Relaxed structures: I4/mcm CoSn2(100) on P6/mmm YSi2(10-11)

2 cells of CoSn2(100) on 3 of YSi2(10-11), with [011] along [1-10-1]; the film is strained by −1.9% and −3.0% in the plane and +1.5% along its normal. The learned potential PET-MAD placed the film on the substrate, for up to three pairs of terminations. DFT then relaxed up to 6 Å on each side of the interface, with the rest of the substrate held and the rest of the film rigid, and the same atoms of each slab alone.

The interface (16 Co, 30 Si, 32 Sn and 15 Y atoms), relaxed in r2SCAN+rVV10:
93
Lattice="6.1 5.311 0 -6.1 5.311 0 0 0 40.32" pbc="T T F"
Si -2.033 3.542 7.449
Si 2.033 3.542 7.449
Si 0 8.853 7.449
Y -0.006 1.392 8.16
Y -2.04 6.703 8.16
Y 2.027 6.703 8.16
Si -4.065 4.451 8.268
Si 0.002 4.451 8.268
Si 4.069 4.451 8.268
Si -4.066 5.806 10.223
Si 0.001 5.806 10.223
Si 4.067 5.806 10.223
Y -2.031 3.59 10.635
Y 2.036 3.59 10.635
Y 0.003 8.901 10.635
Si 0.003 1.317 11.072
Si -2.03 6.628 11.072
Si 2.037 6.628 11.072
Si 0 2.906 12.808
Si -2.033 8.217 12.808
Si 2.033 8.217 12.808
Y -4.067 5.951 13.248
Y 0 5.951 13.248
Y 4.067 5.951 13.248
Si -2.033 3.685 13.687
Si 2.033 3.685 13.687
Si 0 8.996 13.687
Si 1.974 5.219 15.411
Si -2.019 5.186 15.487
Si 0.029 10.489 15.469
Y 0.012 2.907 15.84
Y -2.049 8.218 15.849
Y 2.05 8.225 15.832
Si 4.058 5.906 16.262
Si -4.048 5.993 16.338
Si -0.026 6.036 16.386
Si -2.038 2.142 18.011
Si 2.179 2.138 18.206
Y 2.043 5.161 18.281
Si -0.122 7.503 18.26
Y 0.029 10.501 18.418
Y -2.074 5.102 18.49
Si 0.041 2.966 18.912
Si 2.061 8.083 19.043
Si 4.163 4.626 20.557
Sn -0.966 7.204 20.936
Sn -4.268 4.635 21.028
Sn -0.839 1.941 21.146
Sn 1.62 4.587 21.221
Co -2.536 3.288 22.44
Co 3.606 3.307 22.38
Co -2.526 5.88 22.39
Co 3.604 5.883 22.428
Sn 1.474 7.265 22.981
Sn 1.513 1.934 23.078
Sn -0.495 4.581 23.24
Sn -0.43 9.885 23.265
Sn -1.522 1.923 24.403
Sn -3.596 4.578 24.391
Sn 2.512 4.591 24.378
Sn -1.51 7.234 24.364
Co 0.512 0.599 25.411
Co 0.513 3.225 25.356
Co 0.498 5.913 25.373
Co 0.512 8.537 25.401
Sn -1.531 4.578 26.48
Sn 4.569 4.578 26.48
Sn -3.544 7.227 26.479
Sn 2.556 7.227 26.479
Sn -0.495 1.917 27.547
Sn -4.58 4.576 27.547
Sn 1.52 4.576 27.547
Sn -0.496 7.228 27.547
Co -2.538 3.247 28.572
Co 3.562 3.247 28.572
Co -2.539 5.903 28.574
Co 3.561 5.903 28.574
Sn 1.584 1.92 29.612
Sn -0.56 4.575 29.608
Sn 1.584 7.231 29.612
Sn -0.56 9.886 29.608
Sn -1.587 1.919 30.963
Sn -3.489 4.575 30.96
Sn 2.611 4.575 30.96
Sn -1.587 7.23 30.963
Co 0.512 0.591 31.51
Co 0.511 3.248 31.509
Co 0.512 5.902 31.51
Co 0.511 8.559 31.509
Sn 2.139 1.921 32.923
Sn -1.109 4.572 32.929
Sn 4.991 4.572 32.929
Sn 2.14 7.233 32.923

The strained slab of I4/mcm CoSn2(100) alone (16 Co and 32 Sn atoms), relaxed in r2SCAN+rVV10:
48
Lattice="6.1 5.311 0 -6.1 5.311 0 0 0 25.6" pbc="T T F"
Sn -0.966 1.913 6.786
Sn -4.095 4.567 6.787
Sn 2.005 4.567 6.787
Sn -0.966 7.224 6.786
Co -2.529 3.24 8.233
Co 3.571 3.24 8.233
Co -2.529 5.895 8.232
Co 3.571 5.895 8.232
Sn 1.485 1.912 8.884
Sn -0.444 4.568 8.884
Sn 1.485 7.223 8.884
Sn -0.444 9.879 8.884
Sn -1.458 1.913 10.162
Sn -3.601 4.567 10.163
Sn 2.499 4.567 10.163
Sn -1.458 7.224 10.162
Co 0.52 0.584 11.19
Co 0.521 3.24 11.192
Co 0.52 5.896 11.19
Co 0.521 8.551 11.192
Sn -1.523 4.571 12.269
Sn 4.577 4.571 12.269
Sn -3.536 7.22 12.268
Sn 2.564 7.22 12.268
Sn -0.487 1.91 13.337
Sn -4.572 4.569 13.336
Sn 1.528 4.569 13.336
Sn -0.487 7.221 13.337
Co -2.53 3.24 14.361
Co 3.57 3.24 14.361
Co -2.531 5.896 14.363
Co 3.569 5.896 14.363
Sn 1.592 1.913 15.401
Sn -0.551 4.568 15.397
Sn 1.592 7.224 15.401
Sn -0.551 9.879 15.397
Sn -3.48 4.568 16.749
Sn 2.62 4.568 16.749
Sn -1.579 1.912 16.752
Sn -1.579 7.223 16.752
Co 0.52 0.584 17.299
Co 0.519 3.241 17.298
Co 0.52 5.894 17.299
Co 0.519 8.552 17.298
Sn 2.148 1.914 18.713
Sn -1.101 4.565 18.719
Sn 4.999 4.565 18.719
Sn 2.148 7.225 18.713
